Relaxed crystal structures

Ba6Y2Al4O15 (P2/c), relaxed in r2SCAN:
{"group": "P2/c", "cell": {"a": 7.841, "b": 5.906, "c": 18.361, "beta": 91.6}, "sites": [["Ba", "2e", 0, 0.2281, 0.25], ["Ba", "2f", 0.5, 0.1796, 0.25], ["Ba", "4g", 0.0295, 0.2482, 0.5902], ["Ba", "4g", 0.4983, 0.2551, 0.5822], ["Y", "4g", 0.2469, 0.2491, 0.4107], ["Al", "4g", 0.2215, 0.2668, 0.7679], ["Al", "4g", 0.2471, 0.2475, 0.0562], ["O", "2e", 0, 0.7107, 0.25], ["O", "4g", 0.0567, 0.262, 0.1068], ["O", "4g", 0.2344, -0.0014, 0.0019], ["O", "4g", 0.2356, 0.4832, 0.9953], ["O", "4g", 0.2452, 0.0454, 0.833], ["O", "4g", 0.2711, 0.4764, 0.312], ["O", "4g", 0.3098, 0.1811, 0.6872], ["O", "4g", 0.4602, 0.2531, 0.092]]}

BaAl2O4 (P63), relaxed in r2SCAN:
{"group": "P6_3", "cell": {"a": 10.458, "c": 8.788}, "sites": [["Ba", "2a", 0, 0, 0.25], ["Ba", "6c", 0.5069, 0.0078, 0.2622], ["Al", "6c", 0.1551, 0.3311, 0.0681], ["Al", "6c", 0.1538, 0.328, 0.4549], ["Al", "2b", "1/3", "2/3", 0.9519], ["Al", "2b", "1/3", "2/3", 0.551], ["O", "6c", 0.1773, -0.0031, 0.9842], ["O", "6c", 0.686, -0.0004, 0.0507], ["O", "6c", 0.4972, 0.1819, 0.994], ["O", "6c", 0.1792, 0.5009, 0.0066], ["O", "6c", 0.1111, 0.3212, 0.2615], ["O", "2b", "1/3", "2/3", 0.7514]]}

BaAl12O19 (P63mc), relaxed in r2SCAN:
{"group": "P6_3mc", "cell": {"a": 5.586, "c": 22.197}, "sites": [["Ba", "2b", "2/3", "1/3", 0.2518], ["Al", "2a", 0, 0, -0.0003], ["Al", "2a", 0, 0, 0.2367], ["Al", "2b", "1/3", "2/3", 0.028], ["Al", "2b", "1/3", "2/3", 0.4716], ["Al", "2b", "1/3", "2/3", 0.1895], ["Al", "2b", "1/3", "2/3", 0.31], ["Al", "6c", 0.1674, 0.3348, 0.8923], ["Al", "6c", 0.1694, 0.3388, 0.6067], ["O", "2a", 0, 0, 0.1489], ["O", "2a", 0, 0, 0.3552], ["O", "2b", "2/3", "1/3", 0.0539], ["O", "2b", "2/3", "1/3", 0.4462], ["O", "6c", 0.1809, 0.3618, 0.2482], ["O", "6c", 0.1543, 0.3086, 0.0519], ["O", "6c", 0.1554, 0.3108, 0.4497], ["O", "6c", 0.5012, 0.0024, 0.1459], ["O", "6c", 0.5004, 0.0008, 0.3536]]}

Al32O47 (C2), relaxed in r2SCAN:
{"group": "C2", "cell": {"a": 18.175, "b": 9.522, "c": 10.247, "beta": 130.05}, "sites": [["Al", "4c", 0.0512, -0.0014, 0.9489], ["Al", "4c", 0.0509, 0.5, 0.949], ["Al", "4c", 0.3005, 0.2499, 0.9483], ["Al", "4c", 0.3007, 0.75, 0.9487], ["Al", "4c", 0.051, -0.0001, 0.4492], ["Al", "4c", 0.0509, 0.4994, 0.4487], ["Al", "4c", 0.3008, 0.2502, 0.4489], ["Al", "4c", 0.3024, 0.7504, 0.4518], ["Al", "4c", 0.199, 0.0003, 0.8009], ["Al", "4c", 0.1988, 0.4998, 0.8006], ["Al", "4c", 0.449, 0.2497, 0.8006], ["Al", "4c", 0.4516, 0.7461, 0.812], ["Al", "4c", 0.1994, 0.0002, 0.3014], ["Al", "4c", 0.1991, 0.5003, 0.3011], ["Al", "4c", 0.449, 0.2497, 0.301], ["Al", "4c", 0.4499, 0.7504, 0.3009], ["O", "4c", 0.0762, 0.9249, 0.1523], ["O", "4c", 0.0765, 0.424, 0.1527], ["O", "4c", 0.3264, 0.1733, 0.1531], ["O", "4c", 0.3268, 0.6736, 0.1534], ["O", "4c", 0.0766, 0.9233, 0.6533], ["O", "4c", 0.0766, 0.4234, 0.6534], ["O", "4c", 0.3264, 0.1738, 0.6527], ["O", "4c", 0.3271, 0.6734, 0.6547], ["O", "4c", 0.1728, 0.0769, 0.0966], ["O", "4c", 0.1735, 0.5767, 0.0969], ["O", "4c", 0.4233, 0.326, 0.0965], ["O", "4c", 0.4228, 0.8266, 0.0954], ["O", "4c", 0.1732, 0.0767, 0.5962], ["O", "4c", 0.1734, 0.5767, 0.5968], ["O", "4c", 0.4234, 0.3267, 0.5972], ["O", "4c", 0.4242, 0.8265, 0.5983], ["O", "2a", 0, 0.6539, 0], ["O", "2b", 0, 0.1529, 0.5], ["O", "2b", 0, 0.6531, 0.5], ["O", "4c", 0.2502, 0.4033, 0], ["O", "4c", 0.2499, 0.4033, 0.4998], ["O", "4c", 0.2501, 0.847, 0.2506], ["O", "4c", 0.2502, 0.3471, 0.2502], ["O", "4c", -0.0006, 0.0962, 0.2486], ["O", "4c", 0, 0.5969, 0.2499]]}

Al32O47 (C2), relaxed in r2SCAN:
{"group": "C2", "cell": {"a": 8.229, "b": 4.762, "c": 34.746, "beta": 94.63}, "sites": [["Al", "4c", 0.0083, -0.0017, 0.0384], ["Al", "4c", 0.3849, 0.0001, 0.1629], ["Al", "4c", 0.7609, 0, 0.288], ["Al", "4c", 0.1371, 0, 0.4131], ["Al", "4c", 0.5132, 0, 0.5382], ["Al", "4c", 0.8893, 0, 0.6634], ["Al", "4c", 0.2654, 0, 0.7885], ["Al", "4c", 0.6415, -0.0014, 0.9135], ["Al", "4c", 0.0465, 0.0002, 0.149], ["Al", "4c", 0.4226, 0.0002, 0.2741], ["Al", "4c", 0.7988, 0.0001, 0.3992], ["Al", "4c", 0.1749, 0.0001, 0.5243], ["Al", "4c", 0.551, 0.0002, 0.6494], ["Al", "4c", 0.9271, 0.0002, 0.7745], ["Al", "4c", 0.3031, 0.0005, 0.8999], ["Al", "4c", 0.6636, -0.0077, 0.0227], ["O", "4c", 0.8472, 0.8529, -0.0001], ["O", "4c", 0.2184, 0.8469, 0.1246], ["O", "4c", 0.5945, 0.847, 0.2498], ["O", "4c", 0.9706, 0.8469, 0.3749], ["O", "4c", 0.3468, 0.8469, 0.5], ["O", "4c", 0.7229, 0.8469, 0.6251], ["O", "4c", 0.099, 0.8469, 0.7502], ["O", "4c", 0.4749, 0.8469, 0.8753], ["O", "4c", 0.213, 0.1532, 0.1872], ["O", "4c", 0.5891, 0.1532, 0.3123], ["O", "4c", 0.9652, 0.1532, 0.4375], ["O", "4c", 0.3413, 0.1532, 0.5626], ["O", "4c", 0.7174, 0.1532, 0.6877], ["O", "4c", 0.0935, 0.1532, 0.8128], ["O", "4c", 0.47, 0.1526, 0.9377], ["O", "4c", 0.8367, 0.154, 0.062], ["O", "4c", 0.3716, 0.3064, 0.1246], ["O", "4c", 0.7478, 0.3064, 0.2498], ["O", "4c", 0.1239, 0.3064, 0.3749], ["O", "2b", 0, 0.8064, 0.5], ["O", "4c", 0.683, 0.6937, 0.0621], ["O", "4c", 0.0597, 0.6938, 0.1872], ["O", "4c", 0.4358, 0.6937, 0.3123], ["O", "4c", 0.8119, 0.6937, 0.4374]]}

Al32O47 (P2), relaxed in r2SCAN:
{"group": "P2", "cell": {"a": 5.124, "b": 4.761, "c": 27.912, "beta": 94.57}, "sites": [["Al", "2e", 0.2317, -0.0046, 0.0255], ["Al", "2e", 0.8576, 0.501, 0.1501], ["Al", "2e", 0.4812, 0.0003, 0.2753], ["Al", "2e", 0.1052, 0.5004, 0.4004], ["Al", "2e", 0.7291, 0.0004, 0.5255], ["Al", "2e", 0.3531, 0.5003, 0.6506], ["Al", "2e", 0.9771, 0.0004, 0.7757], ["Al", "2e", 0.6001, 0.5001, 0.9011], ["Al", "2e", 0.8982, 0.0013, 0.0994], ["Al", "2e", 0.523, 0.5002, 0.2242], ["Al", "2e", 0.1469, 0.0004, 0.3494], ["Al", "2e", 0.7709, 0.5004, 0.4745], ["Al", "2e", 0.3948, 0.0004, 0.5996], ["Al", "2e", 0.0188, 0.5004, 0.7247], ["Al", "2e", 0.6429, 0, 0.8498], ["Al", "2e", 0.257, 0.4914, 0.9763], ["O", "2e", 0.8871, 0.8509, 0.038], ["O", "2e", 0.513, 0.347, 0.1629], ["O", "2e", 0.1368, 0.8473, 0.2881], ["O", "2e", 0.7608, 0.3472, 0.4132], ["O", "2e", 0.3848, 0.8472, 0.5383], ["O", "2e", 0.0088, 0.3472, 0.6635], ["O", "2e", 0.6328, 0.8471, 0.7885], ["O", "2e", 0.2561, 0.3477, 0.9138], ["O", "2e", 0.242, 0.154, 0.0862], ["O", "2e", 0.8672, 0.6536, 0.2114], ["O", "2e", 0.4912, 0.1535, 0.3365], ["O", "2e", 0.1152, 0.6535, 0.4617], ["O", "2e", 0.7392, 0.1535, 0.5868], ["O", "2e", 0.3631, 0.6535, 0.7119], ["O", "2e", 0.987, 0.1538, 0.837], ["O", "2e", 0.6134, 0.6519, 0.9618], ["O", "2e", 0.628, 0.807, 0.1247], ["O", "2e", 0.2521, 0.3067, 0.2498], ["O", "2e", 0.8761, 0.8067, 0.3749], ["O", "1d", 0.5, 0.3067, 0.5], ["O", "1c", 0.5, 0.1914, 0], ["O", "2e", 0.1283, 0.6945, 0.1246], ["O", "2e", 0.752, 0.1941, 0.2497], ["O", "2e", 0.376, 0.6941, 0.3749], ["O", "1b", 0, 0.1941, 0.5]]}

Al32O47 (P1), relaxed in r2SCAN:
{"group": "P1", "cell": {"a": 5.13, "b": 4.754, "c": 27.919, "alpha": 90.13, "beta": 94.71, "gamma": 90}, "sites": [["Al", "1a", 0.23, 0, 0.0256], ["Al", "1a", 0.85, 0.4884, 0.1504], ["Al", "1a", 0.4737, -0.008, 0.2754], ["Al", "1a", 0.0995, 0.4936, 0.4005], ["Al", "1a", 0.7251, -0.0048, 0.5256], ["Al", "1a", 0.3507, 0.4968, 0.6508], ["Al", "1a", 0.9763, -0.0017, 0.7759], ["Al", "1a", 0.602, 0.5001, 0.901], ["Al", "1a", 0.7675, 0.0031, 0.9751], ["Al", "1a", 0.1432, 0.4991, 0.85], ["Al", "1a", 0.5176, -0.0022, 0.7249], ["Al", "1a", 0.892, 0.4962, 0.5997], ["Al", "1a", 0.2664, -0.0054, 0.4746], ["Al", "1a", 0.6409, 0.4929, 0.3495], ["Al", "1a", 0.0149, -0.0086, 0.2242], ["Al", "1a", 0.3916, 0.4926, 0.0998], ["Al", "1a", 0.8879, -0.0161, 0.0968], ["Al", "1a", 0.5156, 0.4914, 0.2244], ["Al", "1a", 0.1408, -0.0072, 0.3495], ["Al", "1a", 0.7664, 0.4944, 0.4746], ["Al", "1a", 0.392, -0.0039, 0.5997], ["Al", "1a", 0.0175, 0.4976, 0.7249], ["Al", "1a", 0.6432, -0.0006, 0.85], ["Al", "1a", 0.2713, 0.4978, 0.9755], ["Al", "1a", 0.1015, -0.0004, 0.9011], ["Al", "1a", 0.4762, 0.4983, 0.7759], ["Al", "1a", 0.8507, -0.0033, 0.6508], ["Al", "1a", 0.2251, 0.4951, 0.5256], ["Al", "1a", 0.5995, -0.0065, 0.4005], ["Al", "1a", 0.9742, 0.4919, 0.2754], ["Al", "1a", 0.3465, -0.0083, 0.1504], ["Al", "1a", 0.7363, 0.517, 0.0272], ["O", "1a", 0.5045, 0.3377, 0.1632], ["O", "1a", 0.13, 0.8389, 0.2883], ["O", "1a", 0.7556, 0.3404, 0.4134], ["O", "1a", 0.3812, 0.842, 0.5385], ["O", "1a", 0.0068, 0.3436, 0.6637], ["O", "1a", 0.6323, 0.8452, 0.7888], ["O", "1a", 0.258, 0.3463, 0.914], ["O", "1a", 0.1108, 0.845, 0.9628], ["O", "1a", 0.4873, 0.3461, 0.8373], ["O", "1a", 0.8617, 0.8444, 0.7121], ["O", "1a", 0.2361, 0.3428, 0.587], ["O", "1a", 0.6105, 0.8412, 0.4619], ["O", "1a", 0.9849, 0.3396, 0.3367], ["O", "1a", 0.3593, 0.8378, 0.2116], ["O", "1a", 0.7345, 0.3389, 0.0866], ["O", "1a", 0.235, 0.1454, 0.0865], ["O", "1a", 0.8596, 0.6438, 0.2116], ["O", "1a", 0.4849, 0.1459, 0.3367], ["O", "1a", 0.1105, 0.6475, 0.4619], ["O", "1a", 0.7361, 0.1491, 0.587], ["O", "1a", 0.3617, 0.6507, 0.7121], ["O", "1a", 0.9873, 0.1522, 0.8372], ["O", "1a", 0.6124, 0.6551, 0.9623], ["O", "1a", 0.7585, 0.1536, 0.9138], ["O", "1a", 0.1324, 0.6518, 0.7888], ["O", "1a", 0.5068, 0.1502, 0.6637], ["O", "1a", 0.8812, 0.6486, 0.5385], ["O", "1a", 0.2556, 0.147, 0.4134], ["O", "1a", 0.6301, 0.6454, 0.2883], ["O", "1a", 0.0052, 0.1429, 0.163], ["O", "1a", 0.3783, 0.6512, 0.0387], ["O", "1a", -0.0032, 0.3036, 0.0009], ["O", "1a", 0.6186, 0.7972, 0.1249], ["O", "1a", 0.2449, 0.298, 0.25], ["O", "1a", 0.8703, 0.7996, 0.3751], ["O", "1a", 0.4959, 0.3012, 0.5002], ["O", "1a", 0.1215, 0.8029, 0.6254], ["O", "1a", 0.7471, 0.3044, 0.7505], ["O", "1a", 0.3726, 0.806, 0.8757], ["O", "1a", 0.4981, 0.1932, 0.0004], ["O", "1a", 0.1193, 0.6837, 0.1247], ["O", "1a", 0.7447, 0.1851, 0.2499], ["O", "1a", 0.3704, 0.6868, 0.3751], ["O", "1a", -0.0041, 0.1884, 0.5002], ["O", "1a", 0.6215, 0.69, 0.6254], ["O", "1a", 0.2471, 0.1916, 0.7505], ["O", "1a", 0.8729, 0.6933, 0.8756]]}
